Relaxed crystal structures

Sb2O5 (C2/c), relaxed in r2SCAN:
{"group": "C2/c", "cell": {"a": 6.546, "b": 9.303, "c": 7.272, "beta": 111.83}, "sites": [["Sb", "4b", 0, 0.5, 0], ["Sb", "4e", 0, 0.1955, 0.25], ["O", "8f", 0.2004, 0.0814, 0.4485], ["O", "8f", 0.1349, 0.3141, 0.1189], ["O", "4e", 0, 0.5734, 0.25]]}

Sb2O5 (F-43m), relaxed in r2SCAN:
{"group": "F-43m", "cell": {"a": 9.713}, "sites": [["Sb", "16e", 0.1297, 0.1297, 0.1297], ["O", "16e", 0.3432, 0.3432, 0.3432], ["O", "24f", 0.2089, 0, 0]]}

Sb2O5 (C2/c), relaxed in r2SCAN:
{"group": "C2/c", "cell": {"a": 5.657, "b": 9.718, "c": 7.784, "beta": 109.4}, "sites": [["Sb", "8f", 0.1075, 0.1393, 0.0578], ["O", "4e", 0, 0.2063, 0.25], ["O", "8f", 0.0537, 0.3236, 0.9388], ["O", "8f", 0.1656, 0.9452, 0.1373]]}

Sb2O5 (I-4), relaxed in r2SCAN:
{"group": "I-4", "cell": {"a": 7.954, "c": 7.894}, "sites": [["Sb", "8g", 0.2104, 0.9579, 0.1586], ["O", "4e", 0, 0, 0.2743], ["O", "8g", 0.2288, 0.1053, 0.9703], ["O", "8g", 0.3093, 0.1034, 0.3301]]}

Sb2O5 (Fdd2), relaxed in r2SCAN:
{"group": "Fdd2", "cell": {"a": 13.883, "b": 9.591, "c": 5.119}, "sites": [["Sb", "16b", 0.0667, 0.8485, 0], ["O", "8a", 0, 0, 0.8303], ["O", "16b", 0.0965, 0.9484, 0.3225], ["O", "16b", 0.0535, 0.2272, 0.1621]]}

Sb2O5 (P-1), relaxed in r2SCAN:
{"group": "P-1", "cell": {"a": 7.58, "b": 6.89, "c": 6.62, "alpha": 69.65, "beta": 68.29, "gamma": 42.88}, "sites": [["Sb", "2i", 0.1742, 0.0458, 0.8631], ["Sb", "2i", 0.1933, 0.2141, 0.2934], ["O", "2i", 0.8113, 0.2677, 0.0295], ["O", "2i", 0.1126, 0.399, 0.7741], ["O", "2i", 0.542, 0.812, 0.7054], ["O", "2i", 0.3129, 0.9623, 0.1187], ["O", "2i", 0.0818, 0.1203, 0.5817]]}

Sb2O5 (Ima2), relaxed in r2SCAN:
{"group": "Ima2", "cell": {"a": 6.197, "b": 14.27, "c": 5.334}, "sites": [["Sb", "4a", 0, 0, 0], ["Sb", "4b", 0.25, 0.1709, 0.2052], ["O", "4b", 0.25, 0.0243, 0.2567], ["O", "4b", 0.25, 0.9972, 0.7754], ["O", "8c", 0.9844, 0.1384, 0.0463], ["O", "4b", 0.25, 0.2031, 0.5504]]}

Sb2O5 (Cc), relaxed in r2SCAN:
{"group": "Cc", "cell": {"a": 7.393, "b": 14.294, "c": 5.279, "beta": 124.35}, "sites": [["Sb", "4a", 0, 0.0795, 0], ["Sb", "4a", 0.2164, 0.2506, 0.4271], ["O", "4a", 0.0077, 0.2259, 0.9543], ["O", "4a", 0.2135, 0.389, 0.3899], ["O", "4a", 0.248, 0.113, 0.3972], ["O", "4a", 0.4306, 0.247, 0.8723], ["O", "4a", 0.4994, 0.4532, 0.1514]]}

Sb2O5 (Cc), relaxed in PBEsol:
{"group": "Cc", "cell": {"a": 7.548, "b": 14.343, "c": 5.309, "beta": 125.49}, "sites": [["Sb", "4a", 0, 0.0793, 0], ["Sb", "4a", 0.2226, 0.2504, 0.4279], ["O", "4a", 0.0073, 0.2256, 0.9491], ["O", "4a", 0.2153, 0.3893, 0.386], ["O", "4a", 0.2529, 0.1123, 0.4018], ["O", "4a", 0.4426, 0.247, 0.879], ["O", "4a", 0.4999, 0.4524, 0.1502]]}
